Relaxed surfaces of HfTi4N4 (I4/m)

Miller indices refer to the conventional cell with roughly a = 6.9 Å, c = 4.3 Å. A slab's termination, or an adsorbate's site, needn't be the most stable one. Unless it was free, the lattice is the bulk crystal's, which may come from another functional.

A (001) slab (4 Hf, 16 N and 16 Ti atoms), relaxed in r2SCAN:
36
Lattice="6.8338 0 0 0 6.8338 0 0 0 21.331" pbc="T T F"
N 4.744 0.731 7.414
N 0.731 2.09 7.414
N 6.103 4.744 7.414
N 2.09 6.103 7.414
Hf 0 0 7.55
Ti 2.653 1.232 7.611
Ti 5.601 2.653 7.611
Ti 1.232 4.181 7.611
Ti 4.181 5.601 7.611
Ti 4.706 0.724 9.633
N 2.728 1.328 9.606
Ti 0.724 2.127 9.633
N 5.506 2.728 9.606
Hf 3.417 3.417 9.615
N 1.328 4.106 9.606
Ti 6.11 4.706 9.633
N 4.106 5.506 9.606
Ti 2.127 6.11 9.633
Hf 0 0 11.716
N 4.745 0.689 11.725
Ti 2.693 1.289 11.698
N 0.689 2.089 11.725
Ti 5.544 2.693 11.698
Ti 1.289 4.141 11.698
N 6.145 4.745 11.725
Ti 4.141 5.544 11.698
N 2.089 6.145 11.725
Ti 4.649 0.764 13.72
Ti 0.764 2.185 13.72
Ti 6.07 4.649 13.72
Ti 2.185 6.07 13.72
Hf 3.417 3.417 13.781
N 2.686 1.327 13.917
N 5.507 2.686 13.917
N 1.327 4.148 13.917
N 4.148 5.507 13.917

A (001) slab with CO added as an adsorbate (1 C, 4 Hf, 16 N, 1 O and 16 Ti atoms), relaxed in r2SCAN with the first 18 atoms held:
38
Lattice="6.8338 0 0 0 6.8338 0 0 0 21.331" pbc="T T F"
N 4.744 0.731 6.164
N 0.731 2.09 6.164
N 6.103 4.744 6.164
N 2.09 6.103 6.164
Hf 0 0 6.3
Ti 2.653 1.232 6.361
Ti 5.601 2.653 6.361
Ti 1.232 4.181 6.361
Ti 4.181 5.601 6.361
Ti 4.706 0.724 8.383
N 2.728 1.328 8.356
Ti 0.724 2.127 8.383
N 5.506 2.728 8.356
Hf 3.417 3.417 8.365
N 1.328 4.106 8.356
Ti 6.11 4.706 8.383
N 4.106 5.506 8.356
Ti 2.127 6.11 8.383
Ti 2.697 1.279 10.443
Ti 1.283 4.142 10.445
Ti 4.135 5.555 10.443
Hf 0.022 0.014 10.503
N 4.757 0.703 10.48
N 0.695 2.102 10.504
Ti 5.552 2.708 10.451
N 6.142 4.757 10.481
N 2.088 6.134 10.503
Ti 4.699 0.696 12.464
Ti 0.72 2.061 12.546
Hf 3.402 3.434 12.519
Ti 6.09 4.717 12.476
Ti 2.063 6.174 12.542
N 2.773 1.388 12.567
N 1.309 4.09 12.645
N 4.054 5.497 12.621
N 5.475 2.713 12.662
C 6.738 6.778 12.774
O 0.752 0.386 13.785

A (001) slab with CO added as an adsorbate (1 C, 4 Hf, 16 N, 1 O and 16 Ti atoms), relaxed in r2SCAN with the first 18 atoms held:
38
Lattice="6.8338 0 0 0 6.8338 0 0 0 21.331" pbc="T T F"
N 4.744 0.731 6.164
N 0.731 2.09 6.164
N 6.103 4.744 6.164
N 2.09 6.103 6.164
Hf 0 0 6.3
Ti 2.653 1.232 6.361
Ti 5.601 2.653 6.361
Ti 1.232 4.181 6.361
Ti 4.181 5.601 6.361
Ti 4.706 0.724 8.383
N 2.728 1.328 8.356
Ti 0.724 2.127 8.383
N 5.506 2.728 8.356
Hf 3.417 3.417 8.365
N 1.328 4.106 8.356
Ti 6.11 4.706 8.383
N 4.106 5.506 8.356
Ti 2.127 6.11 8.383
Ti 2.695 1.29 10.442
Ti 5.544 2.695 10.442
Ti 1.29 4.139 10.442
Ti 4.139 5.544 10.442
Hf 0 0 10.529
N 4.743 0.692 10.493
N 0.692 2.091 10.493
N 6.142 4.743 10.493
N 2.091 6.142 10.493
Ti 4.702 0.727 12.481
Ti 0.727 2.132 12.481
Ti 6.106 4.702 12.481
Ti 2.132 6.106 12.481
C 0 0 12.606
Hf 3.417 3.417 12.557
N 2.712 1.345 12.653
N 5.489 2.712 12.653
N 1.345 4.122 12.653
N 4.122 5.489 12.653
O 0 0 13.923

A (001) slab (4 Hf, 16 N and 16 Ti atoms), relaxed in HSE06+D4 with the first 18 atoms held:
36
Lattice="6.8338 0 0 0 6.8338 0 0 0 21.331" pbc="T T F"
N 4.744 0.731 6.164
N 0.731 2.09 6.164
N 6.103 4.744 6.164
N 2.09 6.103 6.164
Hf 0 0 6.3
Ti 2.653 1.232 6.361
Ti 5.601 2.653 6.361
Ti 1.232 4.181 6.361
Ti 4.181 5.601 6.361
Ti 4.706 0.724 8.383
N 2.728 1.328 8.356
Ti 0.724 2.127 8.383
N 5.506 2.728 8.356
Hf 3.417 3.417 8.365
N 1.328 4.106 8.356
Ti 6.11 4.706 8.383
N 4.106 5.506 8.356
Ti 2.127 6.11 8.383
Hf 0 0 10.42
N 4.739 0.692 10.434
Ti 2.686 1.273 10.397
N 0.692 2.094 10.434
Ti 5.561 2.686 10.397
Ti 1.273 4.148 10.397
N 6.142 4.739 10.434
Ti 4.148 5.561 10.397
N 2.094 6.142 10.434
Ti 4.636 0.777 12.397
Ti 0.777 2.197 12.397
Hf 3.417 3.417 12.413
Ti 6.057 4.636 12.397
Ti 2.197 6.057 12.397
N 2.682 1.323 12.587
N 5.511 2.682 12.587
N 1.323 4.152 12.587
N 4.152 5.511 12.587

A (001) slab with CO added as an adsorbate (1 C, 4 Hf, 16 N, 1 O and 16 Ti atoms), relaxed in HSE06+D4 with the first 18 atoms held:
38
Lattice="6.8338 0 0 0 6.8338 0 0 0 21.331" pbc="T T F"
N 4.744 0.731 6.164
N 0.731 2.09 6.164
N 6.103 4.744 6.164
N 2.09 6.103 6.164
Hf 0 0 6.3
Ti 2.653 1.232 6.361
Ti 5.601 2.653 6.361
Ti 1.232 4.181 6.361
Ti 4.181 5.601 6.361
Ti 4.706 0.724 8.383
N 2.728 1.328 8.356
Ti 0.724 2.127 8.383
N 5.506 2.728 8.356
Hf 3.417 3.417 8.365
N 1.328 4.106 8.356
Ti 6.11 4.706 8.383
N 4.106 5.506 8.356
Ti 2.127 6.11 8.383
Hf 0.022 0.014 10.436
N 4.757 0.709 10.436
Ti 2.691 1.27 10.398
Ti 5.568 2.703 10.408
Ti 1.266 4.152 10.398
N 6.141 4.754 10.436
Ti 4.146 5.575 10.396
N 0.697 2.109 10.462
N 2.092 6.135 10.465
Ti 4.704 0.7 12.394
Hf 3.406 3.44 12.389
Ti 6.093 4.735 12.401
N 2.782 1.387 12.493
Ti 0.73 2.054 12.468
N 4.056 5.511 12.543
Ti 2.064 6.188 12.472
N 5.485 2.722 12.572
N 1.306 4.092 12.555
C 6.738 6.78 12.72
O 0.773 0.397 13.701

A (001) slab with HfN2Ti4 beyond the crystal's formula (10 Hf, 38 N and 40 Ti atoms), relaxed in r2SCAN:
88
Lattice="6.8338 0 0 0 13.6676 0 0 0 23.4413" pbc="T T F"
N 4.743 0.729 7.355
N 0.739 2.095 7.394
N 6.091 4.736 7.403
N 2.084 6.094 7.411
N 4.725 7.555 7.403
N 0.711 8.913 7.385
N 6.116 11.576 7.379
Hf 6.801 0.036 7.488
Hf 6.819 6.828 7.53
Ti 2.712 1.396 7.622
Ti 5.602 2.678 7.608
Ti 1.225 4.179 7.622
Ti 4.168 5.593 7.61
Ti 2.667 8.042 7.608
Ti 5.573 9.475 7.609
Ti 1.195 10.885 7.577
Ti 4.263 12.395 7.601
Ti 4.711 0.7 9.584
N 2.719 1.322 9.626
Ti 0.724 2.116 9.608
N 5.51 2.726 9.629
Hf 3.417 3.416 9.638
N 1.324 4.114 9.639
Ti 6.117 4.713 9.617
N 4.106 5.503 9.627
Ti 2.122 6.12 9.617
Ti 4.695 7.546 9.614
N 2.719 8.165 9.632
Ti 0.716 8.974 9.6
N 5.5 9.558 9.635
Hf 3.407 10.268 9.578
N 1.328 10.953 9.615
Ti 6.122 11.548 9.6
N 4.114 12.337 9.619
Ti 2.107 12.937 9.639
N 4.749 0.705 11.709
Ti 2.678 1.252 11.713
N 0.713 2.088 11.722
Ti 5.591 2.667 11.718
Ti 1.242 4.167 11.723
N 6.121 4.746 11.719
Ti 4.155 5.582 11.729
N 2.085 6.129 11.732
Hf 0.003 6.839 11.715
N 4.739 7.546 11.722
Ti 2.673 8.086 11.732
N 0.71 8.924 11.722
Ti 5.58 9.512 11.733
Ti 1.254 10.99 11.709
N 6.123 11.578 11.72
Ti 4.16 12.415 11.71
N 2.095 12.955 11.719
Hf 6.83 13.663 11.726
Ti 4.712 0.714 13.825
N 2.728 1.331 13.814
Ti 0.717 2.121 13.825
N 5.51 2.72 13.803
Hf 3.416 3.418 13.803
N 1.324 4.108 13.812
Ti 6.11 4.718 13.833
N 4.114 5.512 13.816
Ti 4.727 7.564 13.803
N 2.72 8.164 13.823
Ti 0.712 8.954 13.841
N 5.505 9.548 13.826
N 1.333 10.944 13.807
Ti 6.118 11.528 13.841
N 4.115 12.337 13.809
Ti 2.139 12.955 13.827
Ti 2.122 6.133 13.858
Hf 3.427 10.234 13.863
Ti 2.666 1.24 15.831
Ti 5.609 2.655 15.819
Ti 1.231 4.156 15.833
Ti 4.122 5.438 15.819
Ti 2.571 8.107 15.84
Ti 1.261 11.026 15.832
Ti 4.167 12.459 15.833
Hf 0.014 0.006 15.911
Ti 5.639 9.617 15.865
N 4.75 0.739 16.03
N 0.743 2.098 16.039
N 6.095 4.739 16.047
Hf 0.033 6.798 15.953
N 2.109 12.947 16.038
N 2.09 6.105 16.086
N 0.718 8.926 16.062
N 6.122 11.589 16.056

A (001) slab with HfTi4 beyond the crystal's formula (12 Hf, 44 N and 48 Ti atoms), relaxed in r2SCAN:
104
Lattice="6.8338 0 0 0 13.6676 0 0 0 25.5517" pbc="T T F"
N 0.694 2.121 7.375
N 6.096 4.762 7.393
N 2.095 6.106 7.421
N 4.738 7.562 7.423
N 0.737 8.907 7.395
N 6.142 11.548 7.378
Hf 0.001 0.001 7.519
Hf 0 6.834 7.537
Ti 2.568 1.362 7.62
Ti 5.621 2.788 7.595
Ti 1.235 4.2 7.633
Ti 4.165 5.613 7.626
Ti 2.669 8.053 7.627
Ti 5.598 9.469 7.634
Ti 1.214 10.88 7.596
Ti 4.267 12.307 7.621
Ti 4.726 0.713 9.624
N 2.709 1.321 9.612
Ti 0.705 2.109 9.62
N 5.5 2.723 9.62
Hf 3.418 3.397 9.589
N 1.322 4.113 9.642
Ti 6.118 4.71 9.621
N 4.102 5.502 9.63
Ti 2.118 6.124 9.633
Ti 4.712 7.541 9.634
N 2.73 8.165 9.631
Ti 0.717 8.954 9.626
N 5.511 9.555 9.639
Hf 3.416 10.271 9.588
N 1.334 10.944 9.616
Ti 6.13 11.561 9.624
N 4.126 12.348 9.612
Ti 2.111 12.958 9.626
N 4.75 0.701 11.727
Ti 2.681 1.261 11.685
N 0.704 2.088 11.738
Ti 5.577 2.678 11.697
Ti 1.25 4.154 11.711
N 6.124 4.747 11.738
Ti 4.151 5.581 11.706
N 2.081 6.123 11.743
N 4.751 7.541 11.74
Ti 2.68 8.081 11.705
N 0.708 8.916 11.737
Ti 5.579 9.512 11.71
Ti 1.262 10.991 11.696
N 6.132 11.585 11.737
Ti 4.156 12.41 11.684
N 2.088 12.97 11.725
Hf 0.002 0.004 11.769
Hf 6.832 6.83 11.764
N 2.713 1.329 13.813
N 5.501 2.716 13.824
Hf 3.415 3.413 13.782
N 1.329 4.114 13.827
N 4.119 5.5 13.814
Ti 4.671 7.573 13.842
N 2.709 8.168 13.814
Ti 0.737 9.003 13.847
N 5.5 9.544 13.812
Hf 3.419 10.254 13.787
N 1.336 10.962 13.809
Ti 6.099 11.503 13.846
N 4.126 12.338 13.814
Ti 2.167 12.931 13.84
Ti 4.674 0.739 13.854
Ti 0.736 2.156 13.867
Ti 6.095 4.674 13.868
Ti 2.155 6.093 13.855
N 4.75 0.694 15.932
Ti 2.712 1.307 15.932
N 0.707 2.096 15.94
Ti 5.524 2.704 15.928
Ti 1.306 4.127 15.926
N 6.124 4.737 15.94
Ti 4.121 5.524 15.927
N 2.083 6.14 15.935
N 4.74 7.529 15.913
Ti 2.7 8.13 15.926
N 0.687 8.919 15.921
Ti 5.539 9.543 15.917
Ti 1.298 10.96 15.919
N 6.148 11.583 15.922
Ti 4.133 12.375 15.931
N 2.094 12.972 15.91
Hf 6.833 0.02 15.962
Hf 0.001 6.814 15.963
Ti 0.849 2.055 17.932
Ti 5.983 4.777 17.931
Ti 4.653 7.615 17.917
Ti 0.748 9.031 17.925
Ti 6.086 11.471 17.925
Ti 2.182 12.885 17.919
Ti 4.629 0.629 17.956
Hf 3.416 3.416 18.033
Ti 2.203 6.204 17.955
Hf 3.417 10.251 18.014
N 5.513 9.523 18.129
N 1.322 10.979 18.13
N 2.722 1.296 18.177
N 4.109 5.537 18.174
N 2.68 8.178 18.156
N 4.154 12.323 18.159
